Relaxed structures from a DFT study of interstitial H near the interface of amorphous SiO2 on amorphous InGaZnO4 (model 2)

They can include metastable forms and reference structures, such as a clean host or a free molecule. Learned potentials proposed many of the starting structures, and made any amorphous part.

A periodic cell (Ga20HIn20O150Si35Zn20, net moment 1 μB), relaxed in r2SCAN:
246
Lattice="11 0 0 0 11 0 0 0 26.7144" pbc="T T T"
O 6.981 1.449 0.12
In 8.355 5.766 0.08
In 0.053 9.031 0.145
Zn 9.011 1.179 0.24
O 3.563 9.153 0.157
O 7.226 3.943 0.509
Zn 10.686 3.581 0.628
O 6.721 6.945 0.75
Zn 5.921 0.215 1.048
O 6.831 9.525 0.952
O 9.766 10.575 0.989
Ga 2.555 10.61 1.094
Zn 2.749 7.651 1.28
O 9.782 7.853 1.379
Zn 2.329 2.619 1.689
O 3.986 6.274 1.689
O 4.234 0.111 1.819
O 9.519 2.438 1.792
O 1.492 9.241 1.826
O 0.987 4.135 2.023
O 1.618 0.918 2.149
O 9.051 5.339 2.08
In 8.519 9.249 2.299
Zn 10.556 0.766 2.442
Zn 10.726 6.524 2.358
In 7.865 3.446 2.583
In 5.734 6.688 2.606
O 3.529 3.368 2.923
O 1.5 6.87 2.941
In 2.838 5.28 3.18
O 6.57 1.994 3.332
O 7.474 7.651 3.472
Ga 4.548 10.28 3.469
O 8.918 10.857 3.539
O 6.737 5.073 3.636
Ga 1.621 8.613 3.645
O 3.53 8.767 3.709
In 0.044 3.63 3.804
Ga 8.486 5.987 3.833
O 6.345 10.197 3.77
Zn 4.782 2.406 3.987
O 0.141 1.656 4.247
Zn 1.899 0.853 4.259
Ga 7.33 0.684 4.436
O 9.12 4.076 4.397
O 4.426 6.273 4.415
O 10.073 6.716 4.416
O 3.838 0.642 4.492
O 0.899 10.032 4.612
Zn 10.064 0.113 5.147
O 1.528 4.654 5.072
Zn 6.862 8.69 5.121
Ga 5.707 5.142 5.321
Ga 3.699 7.724 5.458
O 1.775 7.792 5.545
O 8.608 1.36 5.645
O 4.538 3.647 5.569
O 5.012 9.016 5.975
Ga 2.744 3.622 6.122
In 0.231 6.334 6.121
O 6.627 6.732 6.114
O 8.297 9.575 6.088
O 6.157 0.964 6.219
O 2.336 1.805 6.268
In 9.013 3.258 6.411
O 7.012 4.222 6.395
In 4.281 0.075 6.505
Ga 1.06 9.485 6.456
O 10.954 10.972 6.925
O 3.954 6.666 7.021
O 9.522 5.311 7.118
O 2.663 9.887 7.249
Zn 7.844 0.389 7.281
Zn 6.13 2.682 7.251
Ga 7.707 5.791 7.31
Ga 0.866 1.484 7.399
O 10.868 3.022 7.407
O 10.84 8.313 7.426
Zn 5.55 7.733 7.486
Ga 9.021 8.832 7.568
O 2.779 4.109 7.885
O 8.017 2.27 8.118
O 1.039 6.086 8.167
Ga 2.942 5.948 8.349
O 8.166 7.401 8.352
O 4.402 0.593 8.574
Zn 10.998 4.486 8.679
Zn 3.315 2.494 8.849
O 8.341 10.121 8.773
O 5.365 3.043 8.978
O 7.154 5.233 9.05
O 1.646 1.418 9.067
O 5.385 8.705 9.056
Ga 0.63 7.802 9.207
In 3.513 9.689 9.153
O 2.542 7.729 9.53
Ga 8.571 2.679 9.8
O 4.127 5.732 9.797
Ga 8.684 6.151 9.796
Ga 5.614 4.625 9.888
O 0.475 9.559 10.004
Zn 9.807 10.556 10.004
O 9.459 4.363 10.131
O 9.933 1.489 10.154
O 10.299 7.048 10.214
In 7.017 8.92 10.277
In 5.238 1.302 10.412
Ga 0.668 1.971 10.497
O 3.659 2.611 10.832
O 1.021 3.796 10.789
O 3.471 10.569 11.039
O 7.312 2.112 11.069
Ga 3.672 7.055 11.118
O 7.851 7.092 11.163
O 6.068 10.584 11.303
O 8.711 9.706 11.5
Ga 2.712 3.893 11.637
O 5.844 4.71 11.721
In 1.543 10.088 11.71
Zn 10.55 4.637 11.881
O 5.273 7.826 11.86
O 0.891 1.073 12.069
O 2.957 5.658 12.228
In 9.636 7.91 12.227
O 2.677 8.242 12.257
In 7.617 0.367 12.41
Zn 6.833 3.336 12.624
In 6.658 6.369 12.744
In 4.375 9.613 12.734
O 10.758 6.261 12.82
Zn 1.446 7.001 13.142
O 0.272 9.036 13.265
O 2.557 3.385 13.407
O 8.033 4.661 13.439
O 6.147 1.773 13.459
O 10.29 3.365 13.512
O 8.962 0.68 13.83
O 8.146 7.527 13.808
O 2.407 10.478 13.768
In 0.936 2.052 13.871
O 5.555 10.421 14.199
In 3.441 5.029 14.257
O 5.266 6.159 14.398
Si 1.109 9.825 14.449
Si 9.12 4.002 14.47
Si 5.577 0.943 14.743
O 0.14 0.032 14.983
O 2.152 6.467 15.049
Si 9.498 10.944 15.129
O 4.13 1.518 15.212
Si 8.172 8.049 15.338
O 8.938 9.456 15.317
O 8.249 2.968 15.371
O 9.818 4.945 15.593
O 4.019 8.194 15.584
O 1.607 2.416 15.727
Si 5.287 7.187 15.688
O 1.421 8.881 15.712
O 6.612 8.064 15.808
O 6.564 1.103 16.035
Si 2.506 7.735 16.015
Si 3.129 2.357 16.145
O 3.812 3.946 16.179
O 9.16 0.754 16.477
Si 7.951 1.819 16.466
O 8.939 7.184 16.45
Si 9.409 5.729 16.942
O 5.053 6.187 16.94
Si 4.614 4.716 17.424
O 2.511 7.494 17.596
O 3.16 1.839 17.664
O 5.886 3.852 17.819
O 8.214 5.026 17.782
O 10.668 5.871 17.944
O 7.947 2.402 17.974
Si 7.376 3.826 18.458
O 0.784 0.708 18.599
O 3.644 4.839 18.68
Si 2.085 1.689 18.855
Si 2.43 7.881 19.162
O 1.518 3.133 19.29
Si 10.773 6.325 19.499
O 2.689 9.441 19.452
O 10.044 9.726 19.516
O 0.995 7.371 19.677
Si 10.899 0.066 19.814
O 9.433 7.144 19.923
O 2.989 1.009 20.02
O 3.572 7.101 19.986
O 7.337 3.924 20.067
Si 3.792 5.52 20.152
O 0.071 5.012 20.414
O 9.93 1.212 20.457
Si 1.304 3.981 20.647
Si 9.531 8.62 20.646
Si 2.565 10.569 20.62
O 5.263 5.356 20.739
O 2.639 4.823 21.033
O 0.989 10.677 20.979
O 8.066 9.117 21.183
Si 6.496 4.51 21.331
H 10.516 8.458 21.702
O 1.095 2.908 21.829
O 3.449 10.27 21.901
O 7.786 0.675 21.993
Si 9.37 1.02 21.97
O 5.86 3.313 22.206
O 7.409 5.469 22.224
Si 7.485 10.091 22.342
O 5.909 9.831 22.501
O 10.086 10.637 22.539
O 9.848 2.228 22.929
Si 4.568 10.575 23.006
O 4.918 1.127 23.237
Si 0.427 2.514 23.232
O 9.69 5.132 23.446
O 8.694 7.465 23.395
Si 8.257 5.903 23.527
Si 5.312 2.649 23.554
O 8.182 9.92 23.816
O 1.181 1.301 24.017
O 3.943 3.343 24.139
O 0.634 3.699 24.289
O 0.976 6.198 24.329
O 3.972 10.005 24.387
Si 8.99 8.649 24.458
Si 10.84 5.07 24.553
O 6.455 2.816 24.708
O 3.288 7.438 24.836
O 7.53 5.616 24.91
O 10.48 8.93 24.904
Si 2.131 6.465 25.428
Si 4.06 8.753 25.395
O 5.644 8.418 25.475
Si 1.147 1.337 25.65
Si 3.461 3.552 25.669
O 8.209 8.224 25.842
O 2.821 5.019 25.868
O 10.254 5.03 26.087
O 10.739 1.923 26.197
O 2.347 2.427 26.218
Si 6.361 2.904 26.332
O 1.526 10.891 26.257
O 4.755 3.177 26.621
Si 6.78 8.308 26.585
O 1.4 7.182 26.674

A periodic cell (Ga20HIn20O150Si35Zn20, net moment 1 μB), relaxed in r2SCAN:
246
Lattice="11 0 0 0 11 0 0 0 26.7144" pbc="T T T"
In 8.411 5.855 0.137
In 0.027 9.023 0.068
Zn 9.019 1.128 0.236
O 7.008 1.471 0.15
O 3.502 9.053 0.158
O 7.234 3.997 0.517
Zn 10.7 3.516 0.625
O 6.715 7.013 0.742
O 6.834 9.605 0.957
O 9.775 10.517 0.98
Ga 2.569 10.528 1.121
O 9.724 7.742 1.224
Zn 2.666 7.562 1.269
Zn 6.077 0.387 1.433
O 3.961 6.229 1.676
O 4.247 0.026 1.827
O 9.517 2.382 1.763
Zn 2.337 2.545 1.762
O 1.439 9.178 1.813
O 1.002 4.054 2.017
O 1.617 0.843 2.147
O 9.069 5.302 2.099
In 8.517 9.18 2.268
Zn 10.558 0.715 2.449
Zn 10.693 6.525 2.366
In 7.872 3.411 2.562
In 5.719 6.646 2.587
O 3.594 3.337 2.896
O 1.481 6.821 2.921
O 6.559 1.844 3.179
In 2.844 5.23 3.189
O 7.478 7.605 3.458
Ga 4.521 10.212 3.486
O 8.921 10.787 3.525
O 6.728 5.021 3.625
Ga 1.6 8.568 3.648
O 3.504 8.707 3.704
In 0.053 3.61 3.823
O 6.334 10.154 3.751
Ga 8.478 5.939 3.855
Zn 4.795 2.347 3.993
O 0.139 1.622 4.23
Zn 1.892 0.811 4.288
Ga 7.336 0.621 4.432
O 9.105 4.036 4.389
O 4.431 6.235 4.416
O 10.066 6.703 4.41
O 3.835 0.601 4.495
O 0.89 9.999 4.619
Zn 10.067 0.082 5.146
O 1.561 4.623 5.064
Zn 6.872 8.642 5.117
Ga 5.715 5.113 5.324
Ga 3.7 7.686 5.459
O 1.775 7.763 5.541
O 8.606 1.339 5.615
O 4.566 3.594 5.566
O 5.011 8.992 5.956
Ga 2.767 3.587 6.126
In 0.241 6.316 6.121
O 6.64 6.713 6.119
O 8.287 9.56 6.095
O 6.161 0.953 6.193
O 2.336 1.774 6.273
In 9.015 3.232 6.41
O 7.02 4.207 6.413
In 4.286 0.056 6.511
Ga 1.067 9.465 6.468
O 10.957 10.958 6.933
O 3.968 6.647 7.032
O 9.532 5.293 7.124
Zn 7.846 0.373 7.274
Zn 6.128 2.665 7.263
Ga 7.714 5.778 7.331
O 2.669 9.868 7.261
Ga 0.873 1.466 7.42
O 10.87 3.002 7.409
O 10.853 8.298 7.444
Zn 5.552 7.732 7.49
Ga 9.035 8.821 7.57
O 2.813 4.084 7.886
O 8.032 2.245 8.121
O 1.062 6.075 8.189
Ga 2.964 5.918 8.363
O 8.185 7.391 8.366
O 4.413 0.602 8.577
Zn 10.967 4.5 8.645
O 8.366 10.116 8.778
Zn 3.333 2.48 8.868
O 5.401 3.038 9.009
O 1.651 1.42 9.094
O 7.181 5.226 9.082
O 5.406 8.721 9.057
Ga 0.659 7.794 9.225
In 3.524 9.696 9.167
O 2.573 7.726 9.555
Ga 8.595 2.688 9.797
O 4.149 5.719 9.82
Ga 8.707 6.16 9.819
Ga 5.641 4.62 9.926
O 0.516 9.557 10.028
Zn 9.853 10.556 9.982
O 9.491 4.37 10.148
O 9.946 1.49 10.185
O 10.328 7.049 10.246
In 7.046 8.94 10.275
In 5.264 1.306 10.424
Ga 0.68 1.984 10.526
O 3.683 2.618 10.853
O 1.042 3.791 10.87
O 7.355 2.152 11.097
Ga 3.691 7.075 11.117
O 3.504 10.593 11.055
O 7.885 7.115 11.19
O 6.116 10.602 11.331
O 8.761 9.733 11.511
Ga 2.747 3.901 11.663
In 1.577 10.108 11.739
O 5.887 4.728 11.769
Zn 10.583 4.676 11.902
O 5.296 7.837 11.869
O 0.902 1.087 12.109
O 2.967 5.683 12.236
In 9.668 7.939 12.24
O 2.711 8.268 12.286
In 7.702 0.41 12.388
Zn 6.91 3.372 12.665
In 4.432 9.643 12.73
In 6.689 6.407 12.767
O 10.77 6.287 12.874
Zn 1.462 7.041 13.145
O 0.307 9.056 13.319
O 6.235 1.794 13.494
O 2.634 3.408 13.451
O 10.347 3.438 13.619
O 8.07 4.711 13.554
O 8.169 7.576 13.85
O 2.444 10.503 13.809
O 8.965 0.704 13.901
In 0.984 2.098 13.889
In 3.494 5.099 14.236
O 5.583 10.435 14.234
O 5.3 6.236 14.437
Si 1.147 9.856 14.488
Si 9.181 4.073 14.574
Si 5.645 0.957 14.756
O 0.179 0.064 15.029
O 2.184 6.499 15.083
O 4.2 1.548 15.226
Si 9.541 10.968 15.176
Si 8.178 8.1 15.373
O 9.004 9.474 15.398
O 8.322 3.022 15.476
O 9.871 5.003 15.745
Si 5.318 7.25 15.73
O 4.037 8.239 15.669
O 1.668 2.454 15.755
O 6.618 8.163 15.84
O 1.448 8.921 15.774
Si 2.524 7.761 16.049
O 6.617 1.121 16.069
Si 3.207 2.426 16.113
O 3.908 4 16.158
O 9.21 0.769 16.542
Si 7.998 1.836 16.512
O 8.857 7.214 16.535
O 5.129 6.234 16.988
Si 9.412 5.81 17.064
Si 4.677 4.753 17.426
O 2.522 7.486 17.64
O 3.236 1.964 17.664
O 5.937 3.896 17.885
O 8.286 5.038 17.939
O 7.972 2.394 18.037
O 10.593 6.151 18.137
O 0.809 0.771 18.385
Si 7.418 3.818 18.534
O 3.656 4.837 18.657
Si 2.078 1.79 18.752
O 1.419 3.178 19.246
Si 2.561 7.905 19.188
O 9.908 9.78 19.257
O 2.949 9.457 19.444
Si 10.888 0.079 19.508
Si 10.877 6.514 19.683
O 1.105 7.556 19.799
O 2.909 1.084 19.959
O 3.626 7.049 20.03
Si 3.821 5.456 20.149
O 7.387 3.869 20.151
O 9.932 1.147 20.293
O 9.673 7.393 20.393
O 0.155 5.136 20.497
Si 9.282 8.938 20.517
Si 2.591 10.614 20.516
Si 1.294 3.981 20.65
O 5.285 5.275 20.73
O 0.959 10.549 20.661
O 2.685 4.723 21.032
O 7.761 9.114 20.986
Si 6.507 4.463 21.383
Si 9.36 0.742 21.742
O 7.777 0.554 21.81
O 1.001 2.845 21.764
O 9.921 9.99 21.838
H 10.915 9.997 21.848
O 3.215 10.474 21.962
O 5.868 3.255 22.241
Si 7.236 10.049 22.248
O 7.356 5.48 22.273
O 5.662 9.871 22.336
O 10.032 1.581 22.905
Si 4.401 10.619 23.041
Si 0.485 2.311 23.193
O 8.738 7.49 23.339
O 4.905 1.11 23.353
O 9.653 5.096 23.402
Si 8.263 5.935 23.539
Si 5.315 2.649 23.621
O 7.945 9.858 23.679
O 1.354 1.218 24.015
O 3.95 3.36 24.171
O 0.475 3.536 24.202
O 0.982 6.042 24.276
Si 8.879 8.715 24.403
O 3.847 9.927 24.364
Si 10.797 4.958 24.517
O 6.48 2.84 24.736
O 3.276 7.359 24.811
O 10.356 9.149 24.795
O 7.587 5.708 24.951
Si 2.101 6.396 25.399
Si 4.011 8.693 25.401
O 5.609 8.455 25.465
Si 1.206 1.272 25.667
Si 3.473 3.525 25.717
O 8.148 8.322 25.796
O 2.778 4.969 25.899
O 10.243 4.939 26.05
O 10.775 1.842 26.157
O 2.377 2.374 26.221
O 1.552 10.816 26.256
Si 6.391 2.92 26.371
O 4.777 3.176 26.644
O 1.332 7.169 26.584
Si 6.74 8.393 26.597

A periodic cell (Ga20HIn20O150Si35Zn20, net moment 1 μB), relaxed in r2SCAN:
246
Lattice="11 0 0 0 11 0 0 0 26.7144" pbc="T T T"
O 7.009 1.468 0.149
In 8.41 5.855 0.134
In 0.022 9.021 0.064
Zn 9.021 1.124 0.233
O 3.499 9.049 0.157
O 7.234 3.995 0.515
Zn 10.698 3.512 0.621
O 6.714 7.013 0.738
O 6.832 9.601 0.952
O 9.774 10.515 0.982
Ga 2.564 10.526 1.118
O 9.72 7.74 1.222
Zn 2.661 7.559 1.268
Zn 6.072 0.379 1.421
O 3.96 6.229 1.676
O 4.243 0.025 1.823
O 9.516 2.38 1.762
Zn 2.333 2.544 1.756
O 1.435 9.175 1.812
O 1 4.053 2.014
O 1.616 0.841 2.147
O 9.067 5.301 2.098
In 8.515 9.18 2.265
Zn 10.557 0.714 2.448
Zn 10.693 6.523 2.362
In 7.872 3.41 2.559
In 5.72 6.647 2.583
O 3.588 3.334 2.895
O 1.48 6.819 2.922
O 6.559 1.847 3.18
In 2.844 5.229 3.189
O 7.477 7.606 3.457
Ga 4.519 10.213 3.483
O 8.92 10.786 3.526
O 6.728 5.021 3.624
Ga 1.599 8.568 3.646
O 3.503 8.708 3.704
O 6.332 10.155 3.749
In 0.052 3.61 3.819
Ga 8.478 5.94 3.852
Zn 4.795 2.348 3.99
O 0.139 1.622 4.231
Zn 1.892 0.811 4.283
Ga 7.335 0.622 4.429
O 9.105 4.036 4.388
O 4.432 6.236 4.414
O 10.065 6.703 4.409
O 3.834 0.603 4.492
O 0.889 9.998 4.618
Zn 10.067 0.082 5.144
O 1.56 4.622 5.064
Zn 6.871 8.643 5.114
Ga 5.716 5.114 5.323
Ga 3.7 7.687 5.458
O 1.775 7.764 5.54
O 8.605 1.338 5.614
O 4.565 3.596 5.563
O 5.011 8.993 5.955
Ga 2.767 3.587 6.125
In 0.242 6.316 6.117
O 6.64 6.713 6.12
O 8.285 9.56 6.096
O 6.16 0.954 6.193
O 2.338 1.774 6.275
In 9.015 3.231 6.407
O 7.02 4.207 6.413
In 4.285 0.058 6.509
Ga 1.067 9.466 6.467
O 10.957 10.958 6.933
O 3.967 6.649 7.032
O 9.533 5.293 7.123
Zn 7.845 0.371 7.272
Zn 6.129 2.665 7.264
Ga 7.714 5.777 7.331
O 2.669 9.869 7.26
Ga 0.874 1.466 7.419
O 10.87 3.001 7.408
O 10.854 8.298 7.443
Zn 5.552 7.733 7.489
Ga 9.036 8.82 7.569
O 2.816 4.083 7.886
O 8.034 2.244 8.121
O 1.064 6.075 8.187
Ga 2.966 5.917 8.363
O 8.188 7.391 8.367
O 4.414 0.603 8.577
Zn 10.961 4.503 8.637
O 8.368 10.116 8.778
Zn 3.334 2.479 8.869
O 5.404 3.038 9.011
O 1.65 1.421 9.095
O 7.184 5.225 9.084
O 5.408 8.72 9.058
Ga 0.661 7.793 9.223
In 3.526 9.695 9.165
O 2.575 7.724 9.555
Ga 8.597 2.689 9.796
O 4.153 5.72 9.82
Ga 8.71 6.162 9.819
Ga 5.645 4.62 9.929
O 0.519 9.556 10.026
Zn 9.856 10.556 9.979
O 9.494 4.37 10.148
O 9.947 1.49 10.188
O 10.332 7.05 10.248
In 7.05 8.943 10.273
In 5.268 1.306 10.423
Ga 0.681 1.983 10.528
O 3.686 2.615 10.854
O 1.044 3.788 10.881
O 7.359 2.155 11.101
Ga 3.694 7.075 11.116
O 3.507 10.591 11.055
O 7.888 7.118 11.189
O 6.12 10.604 11.334
O 8.765 9.737 11.512
Ga 2.75 3.896 11.666
In 1.58 10.107 11.736
O 5.892 4.729 11.773
Zn 10.584 4.677 11.903
O 5.298 7.836 11.872
O 0.904 1.085 12.111
O 2.969 5.68 12.235
In 9.67 7.942 12.239
O 2.712 8.266 12.285
In 7.709 0.413 12.389
Zn 6.918 3.374 12.671
In 4.436 9.643 12.729
In 6.695 6.41 12.768
O 10.769 6.288 12.876
Zn 1.464 7.034 13.136
O 0.307 9.061 13.315
O 6.24 1.796 13.5
O 2.644 3.403 13.456
O 10.354 3.441 13.626
O 8.076 4.714 13.564
O 8.17 7.585 13.849
O 2.448 10.503 13.81
O 8.964 0.704 13.912
In 0.988 2.099 13.889
In 3.506 5.098 14.231
O 5.585 10.435 14.235
O 5.308 6.234 14.439
Si 1.149 9.855 14.485
Si 9.189 4.078 14.583
Si 5.654 0.955 14.759
O 0.183 0.063 15.033
O 2.187 6.493 15.075
O 4.21 1.544 15.24
Si 9.546 10.967 15.183
Si 8.178 8.103 15.374
O 9.008 9.474 15.409
O 8.332 3.022 15.484
Si 5.321 7.251 15.73
O 4.038 8.237 15.665
O 1.672 2.445 15.76
O 9.881 5.003 15.757
O 6.617 8.168 15.84
O 1.449 8.916 15.769
Si 2.525 7.755 16.037
O 6.629 1.115 16.071
Si 3.212 2.426 16.114
O 3.91 3.999 16.159
Si 8.006 1.836 16.517
O 8.85 7.208 16.532
O 9.223 0.77 16.554
O 5.129 6.237 16.99
Si 9.417 5.815 17.073
Si 4.683 4.753 17.425
O 2.522 7.477 17.628
O 3.233 1.967 17.671
O 5.945 3.897 17.878
O 8.297 5.034 17.947
O 7.976 2.391 18.043
O 10.591 6.175 18.147
O 0.819 0.753 18.388
Si 7.423 3.818 18.538
Si 2.066 1.805 18.747
O 3.66 4.832 18.656
O 1.399 3.18 19.25
Si 2.564 7.893 19.173
O 9.889 9.778 19.215
Si 10.796 0.107 19.436
O 2.96 9.456 19.418
Si 10.867 6.546 19.696
O 1.111 7.581 19.798
O 2.891 1.088 19.96
O 3.629 7.048 20.021
Si 3.822 5.453 20.148
O 7.382 3.868 20.152
O 9.934 1.169 20.288
O 9.685 7.434 20.407
O 0.155 5.159 20.499
Si 2.667 10.608 20.495
Si 9.284 8.984 20.562
O 0.973 10.542 20.631
Si 1.28 3.993 20.656
O 5.282 5.274 20.733
O 2.68 4.724 21.024
O 7.725 9.095 20.964
Si 6.505 4.46 21.387
H 0.45 10.156 21.404
Si 9.379 0.654 21.743
O 7.774 0.557 21.796
O 0.995 2.853 21.765
O 9.926 10.023 21.752
O 3.214 10.46 21.96
O 5.857 3.252 22.238
Si 7.243 10.05 22.224
O 7.349 5.477 22.278
O 5.661 9.88 22.334
O 10.037 1.55 22.885
Si 4.409 10.615 23.052
Si 0.465 2.298 23.187
O 8.741 7.486 23.338
O 4.879 1.115 23.355
O 9.648 5.093 23.4
Si 8.261 5.937 23.539
Si 5.31 2.651 23.621
O 7.945 9.855 23.664
O 1.359 1.221 24.009
O 3.949 3.368 24.174
O 0.453 3.52 24.202
O 0.982 6.026 24.276
Si 8.882 8.72 24.39
O 3.836 9.916 24.361
Si 10.79 4.948 24.515
O 6.476 2.834 24.734
O 3.27 7.351 24.812
O 10.356 9.148 24.8
O 7.584 5.707 24.95
Si 2.096 6.387 25.401
Si 4.006 8.684 25.401
O 5.604 8.452 25.462
Si 1.208 1.269 25.66
Si 3.472 3.523 25.72
O 8.146 8.325 25.785
O 2.776 4.965 25.91
O 10.239 4.935 26.051
O 10.778 1.835 26.159
O 2.377 2.37 26.22
O 1.555 10.813 26.252
Si 6.392 2.916 26.369
O 4.777 3.171 26.645
O 1.327 7.163 26.585
Si 6.741 8.391 26.588

A periodic cell (Ga20HIn20O150Si35Zn20, charge +1), relaxed in r2SCAN:
246
Lattice="11 0 0 0 11 0 0 0 26.7144" pbc="T T T"
O 6.975 1.446 0.144
In 8.417 5.793 0.13
In 0.001 9.01 0.061
O 3.523 9.039 0.147
Zn 9.01 1.137 0.248
O 7.244 3.956 0.538
Zn 10.717 3.491 0.64
O 6.707 6.916 0.726
O 6.847 9.499 0.845
Zn 5.908 0.171 1.018
O 9.751 10.515 0.973
Ga 2.541 10.504 1.116
O 9.707 7.763 1.249
Zn 2.664 7.552 1.255
O 3.96 6.227 1.684
O 4.228 0.025 1.798
O 9.518 2.379 1.781
Zn 2.346 2.532 1.762
O 1.433 9.158 1.814
O 1.01 4.051 2.028
O 9.083 5.304 2.11
O 1.617 0.829 2.156
In 8.49 9.211 2.259
Zn 10.697 6.554 2.366
Zn 10.559 0.709 2.455
In 7.89 3.422 2.596
In 5.721 6.646 2.588
O 1.483 6.822 2.937
O 3.546 3.325 2.96
In 2.841 5.237 3.196
O 6.593 1.977 3.345
O 7.471 7.628 3.443
Ga 4.557 10.248 3.475
O 8.941 10.803 3.526
O 6.749 5.056 3.644
Ga 1.621 8.577 3.648
O 3.525 8.741 3.701
O 6.366 10.175 3.732
In 0.064 3.607 3.825
Ga 8.486 5.967 3.852
Zn 4.816 2.385 4.027
O 0.155 1.629 4.245
Zn 1.909 0.82 4.284
Ga 7.356 0.653 4.424
O 9.139 4.059 4.409
O 4.437 6.252 4.413
O 10.064 6.732 4.421
O 3.853 0.618 4.49
O 0.907 10.006 4.619
O 1.545 4.64 5.08
Zn 6.884 8.67 5.109
Zn 10.076 0.082 5.154
Ga 5.724 5.138 5.335
Ga 3.715 7.71 5.454
O 1.787 7.772 5.542
O 8.624 1.337 5.639
O 4.563 3.637 5.596
O 5.028 9.012 5.95
Ga 2.763 3.612 6.137
In 0.24 6.338 6.126
O 6.65 6.731 6.119
O 8.307 9.565 6.088
O 6.169 0.961 6.223
O 2.35 1.795 6.277
In 9.02 3.24 6.416
O 7.033 4.223 6.413
In 4.297 0.073 6.512
Ga 1.082 9.479 6.466
O 10.977 10.968 6.934
O 3.977 6.669 7.028
O 9.545 5.308 7.119
Zn 7.849 0.386 7.283
Zn 6.137 2.684 7.265
Ga 7.728 5.793 7.328
O 2.687 9.878 7.256
Ga 0.88 1.483 7.416
O 10.879 3.019 7.409
O 10.861 8.315 7.439
Zn 5.565 7.751 7.485
Ga 9.041 8.836 7.571
O 2.799 4.111 7.896
O 8.033 2.267 8.129
O 1.062 6.096 8.182
Ga 2.966 5.948 8.359
O 8.197 7.402 8.359
O 4.41 0.625 8.581
Zn 10.981 4.511 8.655
O 8.365 10.126 8.777
Zn 3.328 2.503 8.867
O 5.397 3.066 9.004
O 5.412 8.745 9.046
O 1.652 1.437 9.092
O 7.184 5.244 9.075
Ga 0.655 7.814 9.225
In 3.531 9.717 9.167
O 2.568 7.749 9.544
Ga 8.592 2.708 9.805
O 4.155 5.751 9.813
Ga 8.705 6.179 9.82
Ga 5.644 4.647 9.923
O 0.497 9.575 10.029
Zn 9.833 10.577 9.998
O 9.49 4.389 10.147
O 9.945 1.51 10.177
O 10.326 7.066 10.244
In 7.032 8.958 10.286
In 5.27 1.346 10.419
Ga 0.679 2 10.522
O 3.681 2.64 10.848
O 1.034 3.812 10.856
O 7.348 2.175 11.1
Ga 3.687 7.09 11.118
O 3.486 10.602 11.051
O 7.876 7.134 11.184
O 6.098 10.633 11.309
O 8.733 9.75 11.515
Ga 2.737 3.915 11.662
In 1.562 10.125 11.734
O 5.898 4.751 11.759
Zn 10.58 4.695 11.909
O 5.292 7.87 11.857
O 0.899 1.108 12.105
O 2.966 5.695 12.23
In 9.653 7.959 12.244
O 2.7 8.276 12.274
In 7.657 0.422 12.41
Zn 6.92 3.402 12.678
In 4.402 9.659 12.735
In 6.677 6.431 12.77
O 10.76 6.311 12.871
Zn 1.451 7.062 13.151
O 0.298 9.074 13.302
O 2.608 3.425 13.442
O 6.203 1.832 13.482
O 10.345 3.494 13.638
O 8.065 4.751 13.568
O 8.154 7.595 13.842
O 2.442 10.499 13.799
O 8.971 0.731 13.87
In 0.952 2.119 13.886
In 3.464 5.11 14.243
O 5.583 10.47 14.199
O 5.268 6.256 14.419
Si 1.136 9.869 14.48
Si 9.172 4.117 14.598
Si 5.62 0.989 14.747
O 0.171 0.085 15.002
O 2.16 6.518 15.083
O 4.173 1.562 15.226
Si 9.532 10.989 15.153
Si 8.149 8.13 15.363
O 8.99 9.494 15.363
O 8.311 3.042 15.462
O 1.639 2.475 15.741
Si 5.293 7.264 15.72
O 4.012 8.255 15.666
O 9.839 5.036 15.802
O 6.586 8.19 15.81
O 1.422 8.935 15.766
O 6.604 1.141 16.045
Si 3.173 2.44 16.113
O 3.871 4.02 16.147
Si 2.501 7.78 16.053
O 9.197 0.786 16.515
Si 7.986 1.85 16.493
O 8.809 7.249 16.542
O 5.114 6.24 16.973
Si 9.332 5.849 17.104
Si 4.648 4.762 17.418
O 2.494 7.51 17.645
O 3.195 1.996 17.662
O 5.893 3.877 17.861
O 7.958 2.403 18.015
O 8.206 5.06 17.95
O 10.44 6.247 18.257
O 0.765 0.817 18.398
Si 7.368 3.804 18.521
O 3.639 4.862 18.657
Si 2.047 1.806 18.765
Si 2.57 7.947 19.193
O 1.408 3.21 19.267
O 9.935 9.748 19.276
O 2.975 9.482 19.45
Si 10.887 0.097 19.557
Si 10.927 6.516 19.75
O 1.101 7.588 19.807
O 2.912 1.113 19.953
O 3.613 7.065 20.032
O 7.335 3.824 20.135
Si 3.815 5.475 20.15
O 9.898 1.144 20.325
Si 2.577 10.644 20.522
O 0.162 5.152 20.566
Si 9.311 9.137 20.646
O 0.974 10.566 20.64
Si 1.312 3.972 20.689
O 5.281 5.289 20.729
O 9.765 7.461 20.717
O 2.689 4.744 21.048
O 7.731 9.092 20.961
Si 6.474 4.426 21.369
H 9.486 7.152 21.641
Si 9.386 0.676 21.804
O 1.03 2.844 21.799
O 7.767 0.57 21.912
O 9.851 10.065 21.872
O 3.212 10.511 21.967
O 7.386 5.421 22.235
Si 7.233 10.047 22.238
O 5.817 3.254 22.253
O 5.653 9.882 22.317
O 10.028 1.609 22.934
Si 4.399 10.615 23.035
Si 0.49 2.276 23.21
O 8.838 7.352 23.256
O 4.898 1.097 23.41
O 9.648 4.962 23.408
Si 8.263 5.808 23.535
Si 5.291 2.639 23.638
O 7.878 9.693 23.679
O 1.365 1.189 24.038
O 3.926 3.351 24.193
O 0.534 3.499 24.241
O 0.933 6.026 24.287
Si 8.893 8.612 24.349
O 3.868 9.899 24.363
Si 10.8 4.891 24.53
O 6.456 2.852 24.752
O 3.225 7.337 24.804
O 10.34 9.072 24.797
O 7.574 5.628 24.935
Si 2.06 6.376 25.405
O 5.587 8.335 25.427
Si 3.998 8.652 25.377
Si 1.2 1.25 25.676
Si 3.449 3.514 25.734
O 8.153 8.122 25.72
O 2.736 4.951 25.919
O 10.232 4.895 26.06
O 10.775 1.825 26.184
O 2.375 2.344 26.259
O 1.526 10.786 26.267
Si 6.368 2.914 26.383
Si 6.746 8.251 26.52
O 1.306 7.152 26.601
O 4.758 3.179 26.67
